Relaxed structures: amorphous AlLuO3 on GaN

The learned potential PET-MAD made the insulator by melting and quenching. DFT then relaxed each cell, the stacks only partly.

A periodic stack with two interfaces, and hydrogen caps where the channel is cut (Al23Ga120H18Lu23N120O78), relaxed in r2SCAN:
382
Lattice="9.5674 5.5237 0 -9.5674 5.5237 0 0 0 45.1189" pbc="T T T"
Ga 1.567 2.695 0.027
Ga -6.371 5.435 0.036
Ga 0.022 11.024 0.011
Ga -1.592 2.681 0.059
Ga -0.026 5.471 0.112
Ga 6.381 5.474 0.062
Ga 4.735 8.218 0.082
Ga -3.214 5.452 0.19
Ga -4.78 8.271 0.164
N 1.6 4.561 0.624
N -6.39 7.304 0.639
N -0.062 7.337 0.589
N 3.102 7.333 0.607
N 6.367 7.321 0.649
N -1.578 10.082 0.629
N 1.595 10.055 0.612
N -0.01 1.806 0.703
N -4.809 4.532 0.736
N -1.597 4.525 0.713
N 4.77 4.597 0.71
N -3.18 7.315 0.681
Ga -0.001 1.837 2.62
Ga -4.794 4.593 2.645
Ga -1.59 4.589 2.638
Ga 1.604 4.598 2.586
Ga 4.777 4.613 2.626
Ga -6.385 7.353 2.601
Ga -3.176 7.365 2.621
Ga -0.006 7.375 2.56
Ga 3.163 7.362 2.563
Ga 6.378 7.361 2.606
Ga -1.588 10.119 2.583
Ga 1.595 10.109 2.566
N 0 0 3.237
N -4.784 2.762 3.237
N -1.595 2.762 3.237
N 1.595 2.762 3.237
N 4.784 2.762 3.237
N -6.378 5.524 3.237
N -3.189 5.524 3.237
N 0 5.524 3.237
N 3.189 5.524 3.237
N 6.378 5.524 3.237
N -1.595 8.286 3.237
N 1.595 8.286 3.237
Ga 0 0 5.194
Ga -4.784 2.762 5.194
Ga -1.595 2.762 5.194
Ga 1.595 2.762 5.194
Ga 4.784 2.762 5.194
Ga -6.378 5.524 5.194
Ga -3.189 5.524 5.194
Ga 0 5.524 5.194
Ga 3.189 5.524 5.194
Ga 6.378 5.524 5.194
Ga -1.595 8.286 5.194
Ga 1.595 8.286 5.194
N -3.189 1.841 5.835
N 0 1.841 5.835
N 3.189 1.841 5.835
N -7.973 4.603 5.835
N -4.784 4.603 5.835
N -1.595 4.603 5.835
N 1.595 4.603 5.835
N 4.784 4.603 5.835
N 7.973 4.603 5.835
N -3.189 7.365 5.835
N 0 7.365 5.835
N 3.189 7.365 5.835
Ga -3.189 1.841 7.792
Ga 0 1.841 7.792
Ga 3.189 1.841 7.792
Ga -7.973 4.603 7.792
Ga -4.784 4.603 7.792
Ga -1.595 4.603 7.792
Ga 1.595 4.603 7.792
Ga 4.784 4.603 7.792
Ga 7.973 4.603 7.792
Ga -3.189 7.365 7.792
Ga 0 7.365 7.792
Ga 3.189 7.365 7.792
N 0 0 8.432
N -4.784 2.762 8.432
N -1.595 2.762 8.432
N 1.595 2.762 8.432
N 4.784 2.762 8.432
N -6.378 5.524 8.432
N -3.189 5.524 8.432
N 0 5.524 8.432
N 3.189 5.524 8.432
N 6.378 5.524 8.432
N -1.595 8.286 8.432
N 1.595 8.286 8.432
Ga 0 0 10.389
Ga -4.784 2.762 10.389
Ga -1.595 2.762 10.389
Ga 1.595 2.762 10.389
Ga 4.784 2.762 10.389
Ga -6.378 5.524 10.389
Ga -3.189 5.524 10.389
Ga 0 5.524 10.389
Ga 3.189 5.524 10.389
Ga 6.378 5.524 10.389
Ga -1.595 8.286 10.389
Ga 1.595 8.286 10.389
N -3.189 1.841 11.029
N 0 1.841 11.029
N 3.189 1.841 11.029
N -7.973 4.603 11.029
N -4.784 4.603 11.029
N -1.595 4.603 11.029
N 1.595 4.603 11.029
N 4.784 4.603 11.029
N 7.973 4.603 11.029
N -3.189 7.365 11.029
N 0 7.365 11.029
N 3.189 7.365 11.029
H -3.189 1.841 12.049
H 0 1.841 12.049
H 3.189 1.841 12.049
H -7.973 4.603 12.049
H -1.595 4.603 12.049
H 4.784 4.603 12.049
H -3.189 7.365 12.049
H 0 7.365 12.049
H 3.189 7.365 12.049
H -3.189 1.841 16.009
H 0 1.841 16.009
H 3.189 1.841 16.009
H -7.973 4.603 16.009
H -1.595 4.603 16.009
H 4.784 4.603 16.009
H -3.189 7.365 16.009
H 0 7.365 16.009
H 3.189 7.365 16.009
N -3.189 1.841 17.029
N 0 1.841 17.029
N 3.189 1.841 17.029
N -7.973 4.603 17.029
N -4.784 4.603 17.029
N -1.595 4.603 17.029
N 1.595 4.603 17.029
N 4.784 4.603 17.029
N 7.973 4.603 17.029
N -3.189 7.365 17.029
N 0 7.365 17.029
N 3.189 7.365 17.029
Ga 0 0 17.669
Ga -4.784 2.762 17.669
Ga -1.595 2.762 17.669
Ga 1.595 2.762 17.669
Ga 4.784 2.762 17.669
Ga -6.378 5.524 17.669
Ga -3.189 5.524 17.669
Ga 0 5.524 17.669
Ga 3.189 5.524 17.669
Ga 6.378 5.524 17.669
Ga -1.595 8.286 17.669
Ga 1.595 8.286 17.669
N 0 0 19.626
N -4.784 2.762 19.626
N -1.595 2.762 19.626
N 1.595 2.762 19.626
N 4.784 2.762 19.626
N -6.378 5.524 19.626
N -3.189 5.524 19.626
N 0 5.524 19.626
N 3.189 5.524 19.626
N 6.378 5.524 19.626
N -1.595 8.286 19.626
N 1.595 8.286 19.626
Ga -3.189 1.841 20.266
Ga 0 1.841 20.266
Ga 3.189 1.841 20.266
Ga -7.973 4.603 20.266
Ga -4.784 4.603 20.266
Ga -1.595 4.603 20.266
Ga 1.595 4.603 20.266
Ga 4.784 4.603 20.266
Ga 7.973 4.603 20.266
Ga -3.189 7.365 20.266
Ga 0 7.365 20.266
Ga 3.189 7.365 20.266
N -3.189 1.841 22.223
N 0 1.841 22.223
N 3.189 1.841 22.223
N -7.973 4.603 22.223
N -4.784 4.603 22.223
N -1.595 4.603 22.223
N 1.595 4.603 22.223
N 4.784 4.603 22.223
N 7.973 4.603 22.223
N -3.189 7.365 22.223
N 0 7.365 22.223
N 3.189 7.365 22.223
Ga 0 0 22.863
Ga -4.784 2.762 22.863
Ga -1.595 2.762 22.863
Ga 1.595 2.762 22.863
Ga 4.784 2.762 22.863
Ga -6.378 5.524 22.863
Ga -3.189 5.524 22.863
Ga 0 5.524 22.863
Ga 3.189 5.524 22.863
Ga 6.378 5.524 22.863
Ga -1.595 8.286 22.863
Ga 1.595 8.286 22.863
N 0 0 24.82
N -4.784 2.762 24.82
N -1.595 2.762 24.82
N 1.595 2.762 24.82
N 4.784 2.762 24.82
N -6.378 5.524 24.82
N -3.189 5.524 24.82
N 0 5.524 24.82
N 3.189 5.524 24.82
N 6.378 5.524 24.82
N -1.595 8.286 24.82
N 1.595 8.286 24.82
Ga -3.193 1.843 25.446
Ga -7.968 4.616 25.418
Ga -4.79 4.607 25.426
Ga -3.197 7.375 25.439
Ga 3.192 7.363 25.442
Ga 0.023 1.848 25.465
Ga 3.187 1.857 25.5
Ga -1.593 4.614 25.472
Ga 1.606 4.608 25.492
Ga 4.79 4.606 25.503
Ga -0.008 7.371 25.457
Ga -1.59 10.127 25.456
N -4.797 4.643 27.338
N -7.943 4.666 27.333
N -3.184 1.887 27.385
N 0.072 1.888 27.404
N 1.647 4.676 27.441
N -3.212 7.403 27.355
N -0.014 7.426 27.4
N 3.2 7.412 27.366
N -1.554 10.149 27.388
N 3.194 1.908 27.458
N 4.837 4.647 27.484
N -1.59 4.656 27.457
Ga -1.555 2.769 27.94
Ga 1.601 8.361 27.896
Ga -4.776 2.821 27.994
Ga -9.513 5.546 27.989
Ga -6.368 5.569 28.008
Ga -3.25 5.587 27.958
Ga 0.053 5.593 28.049
Ga -1.649 8.314 28.044
Ga 4.809 2.786 28.11
Ga 3.248 5.606 28.102
Ga 6.466 5.584 28.051
Ga 1.624 2.86 28.197
O 1.637 8.55 29.746
O -1.406 2.648 29.777
O -5.006 3.04 29.806
O -9.421 5.567 29.845
O -3.516 5.576 29.812
O -1.882 8.096 29.848
O -6.416 5.514 29.857
O 0.013 5.666 29.884
O 6.857 5.719 29.865
O 3.54 6.002 29.91
O 1.837 3.171 30.001
O -4.621 8.292 29.963
Al -1.245 1.021 30.486
Al 3.096 7.732 30.547
Lu -1.818 4.559 30.64
Al -4.907 4.647 30.837
Al -7.898 4.782 30.823
Al -3.302 7.43 31.03
Lu -0.144 7.633 30.969
Lu 5.236 4.892 31.094
Lu 3.151 1.999 31.282
Lu 1.683 4.755 31.595
O -6.355 3.776 31.712
O 2.022 6.874 31.746
O -4.749 6.23 31.882
O -1.932 6.599 31.917
O -3.5 3.806 32.026
O -7.85 6.181 31.956
O 0.535 9.355 32.005
O -1.07 1.35 32.187
O 3.61 3.997 32.206
O -0.478 4.648 32.219
O -3.373 8.833 32.229
O 5.809 6.29 32.674
Al -3.932 2.496 33.114
Lu -9.389 5.51 33.319
Al -1.015 5.979 33.275
Lu 2.018 8.274 33.389
Lu -0.81 3.016 33.512
O 1.284 3.844 33.618
O 0.195 7.093 33.788
O 3.284 1.944 33.937
Lu 4.99 3.294 33.939
Lu -5.467 5.55 33.886
O 4.164 8.186 34.065
O -7.581 4.778 34.232
Al 6.645 5.983 34.302
O -2.694 2.266 34.462
Al 1.829 2.575 34.634
O -3.826 6.831 34.632
O 0.311 1.694 34.698
O -1.409 5.09 34.753
O 8.079 5.065 34.821
O 5.263 5.224 35.081
Al -2.624 6.157 35.662
O 1.986 8.149 35.702
Lu 3.953 6.866 35.815
Al -7.528 4.358 35.92
O 2.369 5.493 35.969
Lu 0.473 6.574 35.994
O -5.992 5.107 36.229
O 2.099 2.669 36.403
O -3.239 4.755 36.505
Al 8.546 5.366 36.526
O -1.569 7.271 36.461
Lu -1.602 3.376 36.721
O -8.732 5.372 36.759
O -1.703 1.359 36.974
Al 2.032 4.285 37.167
Al -4.766 4.413 37.208
O 0.214 4.585 37.379
O 4.572 8.171 37.409
Al 1.577 1.342 37.465
O 0.725 7.375 38.01
O -1.483 10.102 38.043
O 3.198 4.435 38.419
Lu -1.224 8.038 38.443
O 0.446 2.119 38.629
O -6.833 6.684 38.746
O -2.204 3.285 38.835
O -4.668 4.908 38.891
Lu -1.52 1.004 39.231
O -2.164 6.285 39.177
Lu -4.339 2.675 39.482
Lu -0.594 4.617 39.51
Lu 1.838 7.495 39.723
Al -6.117 5.523 39.877
Al 1.576 2.14 40.019
Al 3.895 4.547 39.99
Al -3.386 5.482 40.211
O 2.749 9.404 40.236
O 3.666 6.347 40.331
O 6.331 6.735 40.419
O -0.048 8.498 40.475
O 0.813 5.884 40.738
O 2.777 3.357 40.794
O -4.789 6.373 40.909
O -0.468 0.538 41.01
O 0.225 3.077 41.075
O 5.293 4.199 41.102
O -7.464 6.298 41.067
O -3.987 3.939 41.167
O -1.822 5.29 41.304
Lu 0.937 10.068 41.664
Lu -0.548 7.14 42.003
Lu 5.009 6.427 42.09
Lu 1.604 4.568 42.217
Al -0.113 1.729 42.342
Lu -6.055 7.323 42.314
Al 6.137 3.732 42.587
Al -4.67 4.313 42.712
Al -1.713 4.378 42.759
O -1.981 8.332 43.134
O 1.027 8.275 43.133
O 3.235 5.485 43.24
O 1.55 2.617 43.291
O -1.399 2.709 43.271
O -6.009 5.331 43.316
O 0.235 0.263 43.366
O -0.241 5.288 43.367
O 6.324 5.313 43.356
O 4.693 8.207 43.359
O -3.199 4.96 43.528
O -4.649 8.35 43.472
Ga 1.515 8.244 44.927
Ga -1.653 8.269 45.032
Ga 3.202 5.495 45.076

A periodic stack with two interfaces, and hydrogen caps where the channel is cut (Al23Ga120H18Lu23N120O78), relaxed in r2SCAN:
382
Lattice="9.5674 5.5237 0 -9.5674 5.5237 0 0 0 45.7055" pbc="T T T"
Ga -1.582 2.729 0.029
Ga -3.176 5.495 0.005
Ga 0.048 5.475 0.043
Ga 1.627 8.3 0.016
Ga -6.335 5.496 0.1
Ga -1.57 8.247 0.067
Ga -4.761 8.259 0.058
N 0.052 1.845 0.616
N -1.565 4.579 0.646
N 1.649 4.576 0.621
N 4.781 4.585 0.624
N 0.032 7.33 0.639
N 3.204 7.346 0.623
N 6.385 7.297 0.608
N -7.965 4.62 0.657
N -4.755 4.552 0.664
N -6.321 7.33 0.703
N -3.172 7.333 0.672
N -1.577 10.1 0.656
Ga 0.011 1.843 2.576
Ga -7.976 4.607 2.599
Ga -4.778 4.593 2.599
Ga -1.591 4.602 2.593
Ga 1.608 4.601 2.576
Ga 4.779 4.607 2.582
Ga 7.974 4.604 2.598
Ga -6.372 7.363 2.624
Ga -3.189 7.358 2.606
Ga 0.006 7.361 2.595
Ga 3.193 7.36 2.569
Ga 6.373 7.355 2.574
N 0 0 3.237
N -4.784 2.762 3.237
N -1.595 2.762 3.237
N 1.595 2.762 3.237
N 4.784 2.762 3.237
N -6.378 5.524 3.237
N -3.189 5.524 3.237
N 0 5.524 3.237
N 3.189 5.524 3.237
N 6.378 5.524 3.237
N -1.595 8.286 3.237
N 1.595 8.286 3.237
Ga 0 0 5.194
Ga -4.784 2.762 5.194
Ga -1.595 2.762 5.194
Ga 1.595 2.762 5.194
Ga 4.784 2.762 5.194
Ga -6.378 5.524 5.194
Ga -3.189 5.524 5.194
Ga 0 5.524 5.194
Ga 3.189 5.524 5.194
Ga 6.378 5.524 5.194
Ga -1.595 8.286 5.194
Ga 1.595 8.286 5.194
N -3.189 1.841 5.834
N 0 1.841 5.834
N 3.189 1.841 5.834
N -7.973 4.603 5.834
N -4.784 4.603 5.834
N -1.595 4.603 5.834
N 1.595 4.603 5.834
N 4.784 4.603 5.834
N 7.973 4.603 5.834
N -3.189 7.365 5.834
N 0 7.365 5.834
N 3.189 7.365 5.834
Ga -3.189 1.841 7.792
Ga 0 1.841 7.792
Ga 3.189 1.841 7.792
Ga -7.973 4.603 7.792
Ga -4.784 4.603 7.792
Ga -1.595 4.603 7.792
Ga 1.595 4.603 7.792
Ga 4.784 4.603 7.792
Ga 7.973 4.603 7.792
Ga -3.189 7.365 7.792
Ga 0 7.365 7.792
Ga 3.189 7.365 7.792
N 0 0 8.432
N -4.784 2.762 8.432
N -1.595 2.762 8.432
N 1.595 2.762 8.432
N 4.784 2.762 8.432
N -6.378 5.524 8.432
N -3.189 5.524 8.432
N 0 5.524 8.432
N 3.189 5.524 8.432
N 6.378 5.524 8.432
N -1.595 8.286 8.432
N 1.595 8.286 8.432
Ga 0 0 10.389
Ga -4.784 2.762 10.389
Ga -1.595 2.762 10.389
Ga 1.595 2.762 10.389
Ga 4.784 2.762 10.389
Ga -6.378 5.524 10.389
Ga -3.189 5.524 10.389
Ga 0 5.524 10.389
Ga 3.189 5.524 10.389
Ga 6.378 5.524 10.389
Ga -1.595 8.286 10.389
Ga 1.595 8.286 10.389
N -3.189 1.841 11.029
N 0 1.841 11.029
N 3.189 1.841 11.029
N -7.973 4.603 11.029
N -4.784 4.603 11.029
N -1.595 4.603 11.029
N 1.595 4.603 11.029
N 4.784 4.603 11.029
N 7.973 4.603 11.029
N -3.189 7.365 11.029
N 0 7.365 11.029
N 3.189 7.365 11.029
H -3.189 1.841 12.049
H 0 1.841 12.049
H 3.189 1.841 12.049
H -7.973 4.603 12.049
H -1.595 4.603 12.049
H 4.784 4.603 12.049
H -3.189 7.365 12.049
H 0 7.365 12.049
H 3.189 7.365 12.049
H -3.189 1.841 16.009
H 0 1.841 16.009
H 3.189 1.841 16.009
H -7.973 4.603 16.009
H -1.595 4.603 16.009
H 4.784 4.603 16.009
H -3.189 7.365 16.009
H 0 7.365 16.009
H 3.189 7.365 16.009
N -3.189 1.841 17.029
N 0 1.841 17.029
N 3.189 1.841 17.029
N -7.973 4.603 17.029
N -4.784 4.603 17.029
N -1.595 4.603 17.029
N 1.595 4.603 17.029
N 4.784 4.603 17.029
N 7.973 4.603 17.029
N -3.189 7.365 17.029
N 0 7.365 17.029
N 3.189 7.365 17.029
Ga 0 0 17.669
Ga -4.784 2.762 17.669
Ga -1.595 2.762 17.669
Ga 1.595 2.762 17.669
Ga 4.784 2.762 17.669
Ga -6.378 5.524 17.669
Ga -3.189 5.524 17.669
Ga 0 5.524 17.669
Ga 3.189 5.524 17.669
Ga 6.378 5.524 17.669
Ga -1.595 8.286 17.669
Ga 1.595 8.286 17.669
N 0 0 19.626
N -4.784 2.762 19.626
N -1.595 2.762 19.626
N 1.595 2.762 19.626
N 4.784 2.762 19.626
N -6.378 5.524 19.626
N -3.189 5.524 19.626
N 0 5.524 19.626
N 3.189 5.524 19.626
N 6.378 5.524 19.626
N -1.595 8.286 19.626
N 1.595 8.286 19.626
Ga -3.189 1.841 20.266
Ga 0 1.841 20.266
Ga 3.189 1.841 20.266
Ga -7.973 4.603 20.266
Ga -4.784 4.603 20.266
Ga -1.595 4.603 20.266
Ga 1.595 4.603 20.266
Ga 4.784 4.603 20.266
Ga 7.973 4.603 20.266
Ga -3.189 7.365 20.266
Ga 0 7.365 20.266
Ga 3.189 7.365 20.266
N -3.189 1.841 22.223
N 0 1.841 22.223
N 3.189 1.841 22.223
N -7.973 4.603 22.223
N -4.784 4.603 22.223
N -1.595 4.603 22.223
N 1.595 4.603 22.223
N 4.784 4.603 22.223
N 7.973 4.603 22.223
N -3.189 7.365 22.223
N 0 7.365 22.223
N 3.189 7.365 22.223
Ga 0 0 22.863
Ga -4.784 2.762 22.863
Ga -1.595 2.762 22.863
Ga 1.595 2.762 22.863
Ga 4.784 2.762 22.863
Ga -6.378 5.524 22.863
Ga -3.189 5.524 22.863
Ga 0 5.524 22.863
Ga 3.189 5.524 22.863
Ga 6.378 5.524 22.863
Ga -1.595 8.286 22.863
Ga 1.595 8.286 22.863
N 0 0 24.82
N -4.784 2.762 24.82
N -1.595 2.762 24.82
N 1.595 2.762 24.82
N 4.784 2.762 24.82
N -6.378 5.524 24.82
N -3.189 5.524 24.82
N 0 5.524 24.82
N 3.189 5.524 24.82
N 6.378 5.524 24.82
N -1.595 8.286 24.82
N 1.595 8.286 24.82
Ga -4.791 4.603 25.448
Ga -3.186 7.373 25.447
Ga -0.005 1.838 25.479
Ga -3.2 1.855 25.467
Ga 3.179 1.852 25.474
Ga -7.973 4.605 25.452
Ga -1.594 4.603 25.463
Ga 1.588 4.609 25.492
Ga 4.782 4.614 25.463
Ga -0.005 7.364 25.467
Ga 3.189 7.373 25.457
Ga -1.587 10.123 25.464
N -0.047 1.845 27.436
N -3.252 1.891 27.43
N 3.141 1.916 27.437
N -7.977 4.62 27.373
N -4.815 4.633 27.374
N -1.618 4.611 27.406
N 4.778 4.664 27.426
N -3.201 7.403 27.385
N -0.027 7.382 27.418
N 3.167 7.403 27.396
N -1.589 10.123 27.409
N 1.564 4.65 27.469
Ga -1.655 2.774 28.035
Ga 4.762 2.808 27.992
Ga -3.223 5.536 27.967
Ga -6.404 5.56 28.034
Ga 3.168 5.579 28.035
Ga 6.419 5.565 28.006
Ga 1.565 8.322 28.004
Ga -4.845 2.837 28.09
Ga 1.524 2.804 28.105
Ga -0.057 5.576 28.124
Ga -1.602 8.296 28.064
Ga 0.008 11.036 28.086
O 5.08 3 29.831
O -6.42 5.706 29.821
O 6.664 5.685 29.833
O -3.427 5.771 29.774
O 1.139 2.863 29.949
O -5.175 3.019 29.939
O -0.322 5.401 29.93
O 3.359 5.843 29.9
O 1.562 8.11 29.855
O 0.184 10.803 29.877
O -1.722 2.803 29.95
O -1.648 8.086 29.974
Al -3.247 7.419 30.381
Al -0.284 3.754 30.515
Al 3.062 7.498 30.503
Lu 4.98 4.89 30.901
Al -2.37 1.435 30.967
Lu 1.599 0.996 31.127
Lu 0.068 9.072 31.113
Lu -4.913 4.963 31.192
O 5.687 6.805 31.914
O -3.292 6.906 32.039
O -1.114 1.189 32.098
O -0.462 4.219 32.201
Lu -1.195 6.228 32.199
O -6.269 5.955 32.326
O 3.019 7.539 32.257
O 0.921 10.471 32.507
O 4.777 4.041 32.779
O -1.447 9.302 32.83
O 0.505 7.323 32.879
Al 4.641 7.628 33.037
O 1.425 2.236 33.099
Al 8.863 5.397 33.12
O -4.361 3.761 33.242
Al 0.644 3.703 33.445
O 2.024 4.912 33.745
Al 2.022 6.786 33.756
Al 3.817 4.791 34.006
Lu -3.753 7.977 33.985
Lu -7.291 6.12 34.131
O -1.838 6.608 34.24
O 3.926 6.552 34.293
O -5.068 6.429 34.569
Al -4.89 4.688 34.679
Lu -0.481 8.369 34.674
O -6.574 4.076 34.817
O 9.281 5.414 34.792
O -0.252 3.98 34.924
O 4.237 3.766 35.29
O 1.223 6.802 35.487
O -2.345 9.003 35.638
Lu -1.876 5.131 35.785
O -3.893 4.577 36.151
Lu 1.228 4.623 36.28
Al 2.224 9.659 36.389
Lu 8.287 5.366 36.648
O 0.53 9.105 36.565
O -7.139 5.819 36.737
Al 4.199 3.508 36.989
O -1.378 6.823 37.125
O -2.643 1.538 37.163
Al -2.5 8.21 37.236
O 2.458 3.131 37.272
O -4.199 7.765 37.319
O 2.849 8.282 37.304
Al 1.157 7.559 37.377
O 0.031 1.377 37.516
O -0.864 4.199 37.53
Al 1.841 1.527 37.916
Al -1.322 2.503 37.853
O 4.288 5.058 37.871
Lu 4.696 7.314 37.853
O 1.24 5.805 38.034
Lu -4.553 5.635 38.111
O -1.895 9.502 38.269
O -4.132 3.498 38.892
O -6.201 6.58 39.021
Lu -0.831 5.948 39.068
O 0.564 7.92 39.127
O -2.958 6.448 39.315
Lu 2.794 5.058 39.376
O 1.31 2.264 39.542
O -1.565 2.608 39.612
O 3.429 7.014 39.699
Lu -1.078 9.514 40.199
Al -3.202 2.94 40.281
Al 2.871 1.951 40.437
Al -0.108 2.104 40.526
Al 1.929 7.917 40.47
O -0.595 0.44 41.029
O 3.16 3.644 40.978
Al -3.067 6.889 41.029
O -3.128 4.301 41.347
O -1.339 6.352 41.35
O 1.709 6.34 41.438
O 6.007 7.096 41.371
O 0.556 8.884 41.395
O -2.722 8.691 41.453
O 3.132 8.915 41.55
O 0.013 3.372 41.721
O -4.701 6.701 41.737
O -7.25 6.657 41.851
Lu 3.995 7 42.301
Lu 1.798 4.369 42.614
Lu -4.801 4.571 42.63
Lu -8.108 4.845 42.68
Lu -1.548 4.48 42.767
Lu 7.695 6.458 42.78
Lu 0.041 7.35 42.834
Al -6.01 7.25 43.093
Al -3.131 8.899 43.198
O 6.431 5.074 43.795
O 3.223 5.597 43.757
O 4.725 8.269 43.821
O -1.7 2.661 43.906
O 2.265 2.758 43.932
O -3.18 5.308 43.906
O 0.142 5.41 43.855
O -6.253 5.631 43.937
O 9.418 5.586 43.855
O -4.623 8.194 43.878
O -1.689 8.158 43.919
O 1.462 8.512 43.925
Ga 3.216 5.524 45.6
Ga 1.692 2.725 45.699
Ga 6.384 5.441 45.696
Ga 4.799 8.251 45.655
Ga 0 11.041 45.688
